Relaxed crystal structures

Sc5TeSe5 (C2/m), relaxed in r2SCAN:
{"group": "C2/m", "cell": {"a": 12.274, "b": 5.544, "c": 7.8, "beta": 108.07}, "sites": [["Sc", "2a", 0, 0, 0], ["Sc", "4i", 0.3288, 0, 0.6474], ["Sc", "4i", 0.3326, 0, 0.1849], ["Te", "2b", 0, 0.5, 0], ["Se", "2d", 0, 0.5, 0.5], ["Se", "4i", 0.1613, 0, 0.3335], ["Se", "4i", 0.1724, 0, 0.8406]]}

Sc2AsSe (R-3m), relaxed in r2SCAN:
{"group": "R-3m", "cell": {"a": 3.862, "c": 19.055}, "sites": [["As", "3a", 0, 0, 0], ["Sc", "6c", 0, 0, 0.2548], ["Se", "3b", 0, 0, 0.5]]}

Sc5Se4S (R-3m), relaxed in r2SCAN:
{"group": "R-3m", "cell": {"a": 3.817, "c": 47.114}, "sites": [["S", "3a", 0, 0, 0], ["Sc", "6c", 0, 0, 0.0996], ["Sc", "6c", 0, 0, 0.3046], ["Sc", "3b", 0, 0, 0.5], ["Se", "6c", 0, 0, 0.2005], ["Se", "6c", 0, 0, 0.3982]]}

Sc4AsSe3 (R-3m), relaxed in r2SCAN:
{"group": "R-3m", "cell": {"a": 3.866, "c": 37.878}, "sites": [["As", "3a", 0, 0, 0], ["Sc", "6c", 0, 0, 0.1262], ["Sc", "6c", 0, 0, 0.3726], ["Se", "6c", 0, 0, 0.2497], ["Se", "3b", 0, 0, 0.5]]}
